Relaxed structures: Pnma Ni2Si(001) on P2/c NiWO4(120)

3 cells of Ni2Si(001) on 1 of NiWO4(120), with [100] along [001]; the film is strained by −0.4% and −3.4% in the plane and +2.1% along its normal. The learned potential PET-MAD placed the film on the substrate, for up to three pairs of terminations. DFT then relaxed up to 6 Å on each side of the interface, with the rest of the substrate held and the rest of the film rigid, and the same atoms of each slab alone.

The interface (64 Ni, 64 O, 24 Si and 16 W atoms), relaxed in r2SCAN+rVV10:
168
Lattice="4.89 0 0 -0.0401 10.7144 0 0 0 48" pbc="T T F"
O 0.711 5.124 6.995
O 4.346 8.455 7.112
Ni 0.626 6.974 7.56
O 1.527 2.332 7.954
W 1.45 4.073 8.243
O 2.759 10.478 8.26
O 3.063 4.756 8.408
O 2.135 7.769 8.547
W 3.605 9.003 8.638
Ni 1.275 0.723 9.2
O 4.682 7.123 9.465
O 0.288 9.588 9.518
O 4.431 1.648 9.685
O 0.574 4.386 9.777
Ni 3.745 5.429 10.154
W 1.246 7.885 10.495
O 2.782 8.948 10.622
O 2.957 3.675 10.925
O 2.008 6.321 10.887
O 2.145 1.015 11.045
W 3.71 2.065 11.22
Ni 1.262 4.473 11.736
O 0.451 8.313 12.031
O 4.605 0.383 12.11
O 0.374 2.723 12.138
O 4.434 5.591 12.106
Ni 3.644 9.368 12.494
W 1.253 1.059 13.005
O 2.817 2.132 13.197
O 2.912 7.599 13.345
O 1.978 10.174 13.339
O 2.114 4.926 13.488
W 3.678 6 13.679
Ni 1.222 8.422 14.092
O 4.559 4.284 14.526
O 4.423 9.459 14.495
O 0.487 1.475 14.585
O 0.351 6.651 14.554
Ni 3.688 2.512 14.988
W 1.232 4.935 15.401
O 2.796 6.008 15.592
O 2.932 0.761 15.741
O 1.998 3.336 15.735
O 2.094 8.802 15.884
W 3.657 9.876 16.075
Ni 1.242 1.584 16.488
O 4.444 2.621 16.891
O 4.538 8.16 16.922
O 0.332 10.527 16.95
O 0.467 5.351 16.981
Ni 3.667 6.388 17.384
W 1.212 8.811 17.797
O 2.776 9.884 17.988
O 2.912 4.637 18.137
O 1.978 7.212 18.131
O 2.113 1.964 18.28
W 3.678 3.037 18.471
Ni 1.222 5.46 18.884
O 4.559 1.322 19.319
O 0.351 3.688 19.346
O 4.423 6.497 19.287
O 0.447 9.227 19.377
Ni 3.647 10.264 19.78
W 1.232 1.973 20.193
O 2.796 3.046 20.384
O 1.998 0.373 20.527
O 2.892 8.513 20.533
O 2.094 5.84 20.676
W 3.653 6.905 20.86
Ni 1.197 9.331 21.243
O 4.549 5.216 21.726
O 0.329 7.574 21.733
O 4.408 10.402 21.675
O 0.491 2.428 21.782
Ni 3.689 3.49 22.211
W 1.208 5.884 22.644
O 2.775 6.942 22.801
O 2.928 1.755 22.933
O 2.017 4.299 23.014
O 2.095 9.733 23.004
W 3.718 0.18 23.248
Ni 1.232 2.587 23.736
O 0.368 0.777 24.096
O 4.546 9.056 24.072
O 4.513 3.657 24.23
O 0.431 6.327 24.159
Ni 3.668 7.265 24.57
W 1.28 9.641 24.788
O 2.811 0.139 25.076
O 2.094 8.185 25.304
O 2.18 3.033 25.643
O 3.126 5.715 25.72
W 3.656 3.974 25.807
O 4.798 2.376 26.392
O 0.497 10.088 26.45
Ni 3.729 0.653 26.7
Ni 2.662 6.224 27.631
Ni 2.529 2.544 27.776
Si 0.296 2.52 28.016
Ni 2.646 9.709 28.017
Si 0.425 6.215 28.092
Si 0.253 9.769 28.099
Ni 4.027 4.388 28.624
Ni 4.037 7.938 28.87
Ni 4.006 0.827 29.008
Ni 1.538 4.389 29.164
Ni 1.535 7.967 29.244
Ni 1.517 0.816 29.251
Si 2.808 6.168 29.928
Si 2.81 2.628 30.017
Si 2.785 9.757 30.184
Ni 0.239 2.647 30.407
Ni 0.227 6.161 30.418
Ni 0.233 9.743 30.476
Ni 3.472 4.416 31.233
Ni 3.469 7.93 31.306
Ni 3.484 0.863 31.358
Si 0.878 0.852 31.654
Si 0.848 4.406 31.661
Si 0.86 7.945 31.66
Ni 2.093 2.651 32.343
Ni 2.096 6.167 32.336
Ni 2.054 9.754 32.383
Ni 4.54 2.629 32.943
Ni 4.532 6.186 32.941
Ni 4.504 9.758 32.953
Si 3.32 0.827 33.628
Si 3.307 4.399 33.628
Si 3.293 7.97 33.628
Ni 1.036 0.843 33.988
Ni 1.023 4.414 33.988
Ni 1.01 7.986 33.988
Ni 2.641 2.625 34.875
Ni 2.628 6.197 34.875
Ni 2.614 9.768 34.875
Si 0.358 2.642 35.236
Si 0.345 6.213 35.236
Si 0.331 9.784 35.236
Ni 4.029 0.85 35.935
Ni 4.016 4.422 35.935
Ni 4.003 7.993 35.935
Ni 1.591 0.85 36.461
Ni 1.577 4.422 36.461
Ni 1.564 7.993 36.461
Si 2.783 2.638 37.22
Si 2.77 6.209 37.22
Si 2.756 9.781 37.22
Ni 0.205 2.636 37.528
Ni 0.192 6.208 37.528
Ni 0.178 9.779 37.528
Ni 3.491 0.853 38.42
Ni 3.477 4.425 38.42
Ni 3.464 7.996 38.42
Si 0.965 0.852 38.749
Si 0.952 4.424 38.749
Si 0.938 7.995 38.749
Ni 2.18 2.64 39.657
Ni 2.166 6.211 39.657
Ni 2.153 9.783 39.657
Ni 4.599 2.639 39.966
Ni 4.585 6.211 39.966
Ni 4.572 9.782 39.966
Si 3.397 0.852 40.765
Si 3.383 4.424 40.765
Si 3.37 7.995 40.765
Ni 1.055 0.855 40.959
Ni 1.042 4.426 40.959
Ni 1.028 7.998 40.959

The slab of P2/c NiWO4(120) alone (16 Ni, 64 O and 16 W atoms), relaxed in r2SCAN+rVV10:
96
Lattice="4.89 0 0 -0.0401 10.7144 0 0 0 33.6" pbc="T T F"
O 0.711 5.124 6.857
O 4.346 8.455 6.974
Ni 0.626 6.974 7.423
O 1.527 2.332 7.817
W 1.45 4.073 8.106
O 2.759 10.478 8.123
O 3.063 4.756 8.27
O 2.135 7.769 8.409
W 3.605 9.003 8.5
Ni 1.275 0.723 9.063
O 4.682 7.123 9.328
O 0.288 9.588 9.38
O 4.431 1.648 9.547
O 0.574 4.386 9.64
Ni 3.745 5.429 10.016
W 1.246 7.885 10.357
O 2.782 8.948 10.484
O 2.008 6.321 10.749
O 2.957 3.675 10.788
O 2.145 1.015 10.907
W 3.71 2.065 11.083
Ni 1.262 4.473 11.598
O 0.451 8.313 11.893
O 4.605 0.383 11.973
O 0.374 2.723 12
O 4.434 5.591 11.968
Ni 3.644 9.368 12.357
W 1.253 1.059 12.868
O 2.817 2.132 13.059
O 2.912 7.599 13.208
O 1.978 10.174 13.201
O 2.114 4.926 13.35
W 3.678 6 13.541
Ni 1.222 8.422 13.955
O 0.487 1.475 14.447
O 4.559 4.284 14.389
O 0.351 6.651 14.416
O 4.423 9.459 14.358
Ni 3.688 2.512 14.85
W 1.232 4.935 15.264
O 2.796 6.008 15.455
O 2.932 0.761 15.604
O 1.998 3.336 15.597
O 2.094 8.802 15.746
W 3.657 9.876 15.937
Ni 1.242 1.584 16.351
O 4.444 2.621 16.754
O 0.467 5.351 16.843
O 4.538 8.16 16.785
O 0.332 10.527 16.812
Ni 3.667 6.388 17.246
W 1.212 8.811 17.66
O 2.776 9.884 17.851
O 2.912 4.637 18
O 1.978 7.212 17.993
O 2.113 1.964 18.142
W 3.678 3.037 18.333
Ni 1.222 5.46 18.747
O 4.423 6.497 19.15
O 4.559 1.322 19.181
O 0.351 3.688 19.208
O 0.447 9.227 19.239
Ni 3.647 10.264 19.642
W 1.232 1.973 20.056
O 2.796 3.046 20.247
O 1.998 0.373 20.389
O 2.892 8.513 20.396
O 2.094 5.84 20.538
W 3.644 6.888 20.724
Ni 1.202 9.327 21.149
O 0.434 2.385 21.615
O 4.519 5.223 21.577
O 0.324 7.576 21.604
O 4.426 10.369 21.622
Ni 3.623 3.456 22.011
W 1.178 5.91 22.514
O 2.758 6.941 22.699
O 2.871 1.65 22.784
O 1.948 4.284 22.797
O 2.046 9.735 22.999
W 3.631 0.065 23.159
Ni 1.131 2.533 23.477
O 4.34 3.556 23.888
O 0.403 6.309 24.033
O 4.553 9.069 24.075
O 0.231 0.834 24.186
Ni 3.627 7.226 24.521
W 1.24 9.66 24.972
O 2.797 0.151 25.086
O 1.794 3.086 25.229
O 2.084 8.175 25.337
W 3.384 3.838 25.386
O 3.244 5.587 25.659
Ni 4.335 1.031 26.053
O 0.448 10.177 26.485
O 4.143 2.835 26.669

The strained slab of Pnma Ni2Si(001) alone (48 Ni and 24 Si atoms), relaxed in r2SCAN+rVV10:
72
Lattice="4.89 0 0 -0.0401 10.7144 0 0 0 26.88" pbc="T T F"
Ni 2.628 2.65 6.879
Ni 2.615 6.221 6.879
Ni 2.601 9.793 6.879
Si 0.308 2.652 7.087
Si 0.294 6.224 7.087
Si 0.281 9.795 7.087
Ni 3.985 0.865 7.859
Ni 3.971 4.437 7.859
Ni 3.958 8.008 7.859
Ni 1.513 0.864 8.182
Ni 1.499 4.436 8.182
Ni 1.486 8.007 8.182
Si 2.78 2.651 9.089
Si 2.767 6.222 9.089
Si 2.753 9.794 9.089
Ni 0.242 2.65 9.438
Ni 0.229 6.221 9.438
Ni 0.216 9.793 9.438
Ni 3.512 0.867 10.318
Ni 3.499 4.438 10.318
Ni 3.485 8.009 10.318
Si 0.905 0.865 10.663
Si 0.891 4.437 10.663
Si 0.878 8.008 10.663
Ni 2.115 2.653 11.365
Ni 2.102 6.225 11.365
Ni 2.089 9.796 11.365
Ni 4.564 2.652 11.948
Ni 4.551 6.223 11.948
Ni 4.538 9.795 11.948
Si 3.345 0.86 12.639
Si 3.331 4.431 12.639
Si 3.318 8.003 12.639
Ni 1.061 0.876 12.999
Ni 1.048 4.447 12.999
Ni 1.034 8.018 12.999
Ni 2.666 2.658 13.886
Ni 2.652 6.229 13.886
Ni 2.639 9.801 13.886
Si 0.383 2.674 14.246
Si 0.369 6.245 14.246
Si 0.356 9.817 14.246
Ni 4.054 0.883 14.945
Ni 4.041 4.454 14.945
Ni 4.027 8.026 14.945
Ni 1.615 0.883 15.471
Ni 1.602 4.454 15.471
Ni 1.589 8.026 15.471
Si 2.808 2.67 16.23
Si 2.794 6.242 16.23
Si 2.781 9.813 16.23
Ni 0.23 2.669 16.539
Ni 0.216 6.24 16.539
Ni 0.203 9.812 16.539
Ni 3.515 0.886 17.43
Ni 3.502 4.457 17.43
Ni 3.489 8.029 17.43
Si 0.99 0.885 17.759
Si 0.976 4.456 17.759
Si 0.963 8.028 17.759
Ni 2.204 2.672 18.668
Ni 2.191 6.244 18.668
Ni 2.178 9.815 18.668
Ni 4.623 2.672 18.976
Ni 4.61 6.243 18.976
Ni 4.596 9.815 18.976
Si 3.421 0.885 19.775
Si 3.408 4.456 19.775
Si 3.395 8.028 19.775
Ni 1.08 0.887 19.97
Ni 1.066 4.459 19.97
Ni 1.053 8.03 19.97

The interface (64 Ni, 64 O, 24 Si and 16 W atoms), relaxed in r2SCAN+rVV10:
168
Lattice="4.89 0 0 -0.0401 10.7144 0 0 0 48" pbc="T T F"
O 0.711 5.124 6.557
O 4.346 8.455 6.674
Ni 0.626 6.974 7.123
O 1.527 2.332 7.516
W 1.45 4.073 7.806
O 2.759 10.478 7.822
O 3.063 4.756 7.97
O 2.135 7.769 8.109
W 3.605 9.003 8.2
Ni 1.275 0.723 8.762
O 4.682 7.123 9.027
O 0.288 9.588 9.08
O 4.431 1.648 9.247
O 0.574 4.386 9.339
Ni 3.745 5.429 9.716
W 1.246 7.885 10.057
O 2.782 8.948 10.184
O 2.008 6.321 10.449
O 2.957 3.675 10.488
O 2.145 1.015 10.607
W 3.71 2.065 10.783
Ni 1.262 4.473 11.298
O 0.451 8.313 11.593
O 4.605 0.383 11.672
O 0.374 2.723 11.7
O 4.434 5.591 11.668
Ni 3.644 9.368 12.056
W 1.253 1.059 12.567
O 2.817 2.132 12.759
O 2.912 7.599 12.907
O 1.978 10.174 12.901
O 2.114 4.926 13.05
W 3.678 6 13.241
Ni 1.222 8.422 13.655
O 0.487 1.475 14.147
O 4.559 4.284 14.089
O 0.351 6.651 14.116
O 4.423 9.459 14.057
Ni 3.688 2.512 14.55
W 1.232 4.935 14.963
O 2.796 6.008 15.155
O 2.932 0.761 15.303
O 1.998 3.336 15.297
O 2.094 8.802 15.446
W 3.657 9.876 15.637
Ni 1.242 1.584 16.051
O 4.444 2.621 16.453
O 0.467 5.351 16.543
O 4.538 8.16 16.485
O 0.332 10.527 16.512
Ni 3.667 6.388 16.946
W 1.212 8.811 17.359
O 2.776 9.884 17.551
O 2.912 4.637 17.699
O 1.978 7.212 17.693
O 2.113 1.964 17.842
W 3.678 3.037 18.033
Ni 1.222 5.46 18.447
O 4.423 6.497 18.849
O 4.559 1.322 18.881
O 0.351 3.688 18.908
O 0.447 9.227 18.939
Ni 3.647 10.264 19.342
W 1.232 1.973 19.755
O 2.796 3.046 19.947
O 1.998 0.373 20.089
O 2.892 8.513 20.095
O 2.094 5.84 20.238
W 3.646 6.896 20.422
Ni 1.199 9.337 20.856
O 0.444 2.396 21.318
O 4.526 5.216 21.279
O 0.323 7.574 21.303
O 4.392 10.376 21.293
Ni 3.637 3.453 21.715
W 1.182 5.896 22.208
O 2.762 6.931 22.393
O 2.883 1.668 22.494
O 1.966 4.282 22.516
O 2.056 9.721 22.694
W 3.674 0.092 22.867
Ni 1.173 2.513 23.185
O 4.389 3.546 23.612
O 0.302 0.768 23.74
O 0.405 6.311 23.727
O 4.51 9.057 23.738
Ni 3.624 7.245 24.198
W 1.219 9.691 24.573
O 2.751 0.172 24.815
O 1.892 3.09 24.957
O 2.061 8.198 24.998
W 3.49 3.798 25.135
O 3.346 5.551 25.399
O 0.33 10.151 26.101
O 4.301 2.732 26.383
Ni 3.693 0.744 26.504
Ni 0.664 2.812 27.829
Ni 0.624 6.436 27.901
Ni 0.694 10.045 27.918
Si 2.083 1.095 28.213
Si 1.794 4.638 28.473
Si 1.838 8.207 28.463
Ni 4.106 4.643 28.838
Ni 4.222 1.055 28.901
Ni 4.11 8.202 28.855
Ni 2.505 2.838 29.638
Ni 2.541 6.417 29.68
Ni 2.519 10.023 29.663
Si 4.803 2.875 30.062
Si 4.796 6.416 30.059
Si 4.788 9.966 30.09
Ni 1.172 1.068 30.766
Ni 1.159 4.645 30.817
Ni 1.161 8.192 30.808
Ni 3.604 1.064 31.345
Ni 3.592 4.625 31.34
Ni 3.586 8.214 31.348
Si 2.349 2.843 31.997
Si 2.353 6.416 32.023
Si 2.327 9.993 32.004
Ni 0.092 2.846 32.395
Ni 0.077 6.417 32.394
Ni 0.073 9.992 32.401
Ni 1.751 1.06 33.278
Ni 1.738 4.625 33.289
Ni 1.726 8.204 33.288
Si 4.364 1.06 33.643
Si 4.351 4.632 33.643
Si 4.337 8.203 33.643
Ni 3.132 2.84 34.342
Ni 3.118 6.412 34.342
Ni 3.105 9.983 34.342
Ni 0.685 2.842 34.907
Ni 0.672 6.414 34.907
Ni 0.658 9.985 34.907
Si 1.917 1.062 35.607
Si 1.903 4.633 35.607
Si 1.89 8.204 35.607
Ni 4.201 1.045 35.967
Ni 4.188 4.617 35.967
Ni 4.174 8.188 35.967
Ni 2.587 2.843 36.848
Ni 2.573 6.414 36.848
Ni 2.56 9.985 36.848
Si -0.008 2.836 37.21
Si -0.021 6.408 37.21
Si -0.034 9.979 37.21
Ni 1.224 1.054 37.915
Ni 1.211 4.626 37.915
Ni 1.198 8.197 37.915
Ni 3.676 1.053 38.415
Ni 3.663 4.625 38.415
Ni 3.65 8.196 38.415
Si 2.43 2.838 39.17
Si 2.416 6.41 39.17
Si 2.403 9.981 39.17
Ni 0.171 2.839 39.547
Ni 0.157 6.411 39.547
Ni 0.144 9.982 39.547
Ni 1.741 1.052 40.404
Ni 1.727 4.623 40.404
Ni 1.714 8.194 40.404
Si 4.34 1.055 40.759
Si 4.327 4.626 40.759
Si 4.314 8.198 40.759
Ni 3.151 2.838 41.31
Ni 3.138 6.41 41.31
Ni 3.124 9.981 41.31

The strained slab of Pnma Ni2Si(001) alone (48 Ni and 24 Si atoms), relaxed in r2SCAN+rVV10:
72
Lattice="4.89 0 0 -0.0401 10.7144 0 0 0 26.88" pbc="T T F"
Ni 0.577 2.872 6.741
Ni 0.563 6.443 6.741
Ni 0.55 10.015 6.741
Si 1.814 1.088 7.221
Si 1.801 4.66 7.221
Si 1.787 8.231 7.221
Ni 4.074 1.085 7.647
Ni 4.061 4.657 7.647
Ni 4.048 8.228 7.647
Ni 2.506 2.873 8.483
Ni 2.493 6.445 8.483
Ni 2.479 10.016 8.483
Si 4.757 2.871 8.878
Si 4.743 6.442 8.878
Si 4.73 10.014 8.878
Ni 1.133 1.086 9.599
Ni 1.119 4.658 9.599
Ni 1.106 8.229 9.599
Ni 3.563 1.086 10.144
Ni 3.55 4.658 10.144
Ni 3.536 8.229 10.144
Si 2.305 2.87 10.821
Si 2.291 6.441 10.821
Si 2.278 10.013 10.821
Ni 0.036 2.872 11.204
Ni 0.022 6.444 11.204
Ni 0.009 10.015 11.204
Ni 1.686 1.083 12.089
Ni 1.673 4.654 12.089
Ni 1.659 8.226 12.089
Si 4.299 1.086 12.455
Si 4.286 4.657 12.455
Si 4.272 8.229 12.455
Ni 3.067 2.866 13.154
Ni 3.054 6.438 13.154
Ni 3.04 10.009 13.154
Ni 0.62 2.868 13.719
Ni 0.607 6.439 13.719
Ni 0.593 10.011 13.719
Si 1.852 1.087 14.419
Si 1.838 4.659 14.419
Si 1.825 8.23 14.419
Ni 4.136 1.071 14.779
Ni 4.123 4.643 14.779
Ni 4.109 8.214 14.779
Ni 2.522 2.868 15.66
Ni 2.509 6.44 15.66
Ni 2.495 10.011 15.66
Si 4.817 2.862 16.022
Si 4.804 6.433 16.022
Si 4.791 10.005 16.022
Ni 1.159 1.08 16.727
Ni 1.146 4.651 16.727
Ni 1.133 8.223 16.727
Ni 3.612 1.079 17.227
Ni 3.598 4.65 17.227
Ni 3.585 8.222 17.227
Si 2.365 2.864 17.982
Si 2.351 6.436 17.982
Si 2.338 10.007 17.982
Ni 0.106 2.865 18.358
Ni 0.092 6.437 18.358
Ni 0.079 10.008 18.358
Ni 1.676 1.077 19.216
Ni 1.663 4.649 19.216
Ni 1.649 8.22 19.216
Si 4.275 1.081 19.571
Si 4.262 4.652 19.571
Si 4.249 8.223 19.571
Ni 3.086 2.864 20.122
Ni 3.073 6.436 20.122
Ni 3.059 10.007 20.122

The strained slab of Pnma Ni2Si(001) alone (48 Ni and 24 Si atoms), relaxed in r2SCAN+rVV10:
72
Lattice="4.89 0 0 -0.0401 10.7144 0 0 0 26.88" pbc="T T F"
Si 0.936 2.553 6.785
Si 0.922 6.124 6.785
Si 0.909 9.695 6.785
Ni 3.414 2.554 7.083
Ni 3.4 6.125 7.083
Ni 3.387 9.697 7.083
Ni 1.822 0.769 7.938
Ni 1.809 4.341 7.938
Ni 1.796 7.912 7.938
Si 4.13 0.769 8.225
Si 4.117 4.34 8.225
Si 4.104 7.912 8.225
Ni 0.41 2.556 9.059
Ni 0.397 6.128 9.059
Ni 0.384 9.699 9.059
Ni 2.841 2.557 9.572
Ni 2.828 6.128 9.572
Ni 2.815 9.7 9.572
Si 1.613 0.77 10.271
Si 1.599 4.341 10.271
Si 1.586 7.912 10.271
Ni 4.213 0.772 10.607
Ni 4.2 4.343 10.607
Ni 4.187 7.915 10.607
Ni 0.966 2.554 11.529
Ni 0.953 6.126 11.529
Ni 0.94 9.697 11.529
Si 3.591 2.556 11.881
Si 3.577 6.128 11.881
Si 3.564 9.699 11.881
Ni 2.364 0.768 12.582
Ni 2.351 4.339 12.582
Ni 2.338 7.911 12.582
Ni 4.809 0.769 13.145
Ni 4.795 4.341 13.145
Ni 4.782 7.912 13.145
Si 1.138 2.561 13.846
Si 1.125 6.132 13.846
Si 1.112 9.704 13.846
Ni 3.422 2.545 14.206
Ni 3.409 6.117 14.206
Ni 3.395 9.688 14.206
Ni 1.834 0.771 15.079
Ni 1.821 4.342 15.079
Ni 1.807 7.914 15.079
Si 4.127 0.763 15.436
Si 4.114 4.334 15.436
Si 4.1 7.906 15.436
Ni 0.467 2.552 16.152
Ni 0.454 6.123 16.152
Ni 0.44 9.695 16.152
Ni 2.91 2.552 16.687
Ni 2.897 6.124 16.687
Ni 2.884 9.695 16.687
Si 1.687 0.764 17.394
Si 1.674 4.336 17.394
Si 1.661 7.907 17.394
Ni 4.298 0.767 17.713
Ni 4.285 4.338 17.713
Ni 4.271 7.91 17.713
Ni 1.058 2.549 18.641
Ni 1.044 6.12 18.641
Ni 1.031 9.691 18.641
Si 3.722 2.549 19.209
Si 3.708 6.121 19.209
Si 3.695 9.692 19.209
Ni 2.439 0.762 19.564
Ni 2.426 4.334 19.564
Ni 2.413 7.905 19.564
Ni 0.047 0.763 20.02
Ni 0.034 4.335 20.02
Ni 0.02 7.906 20.02
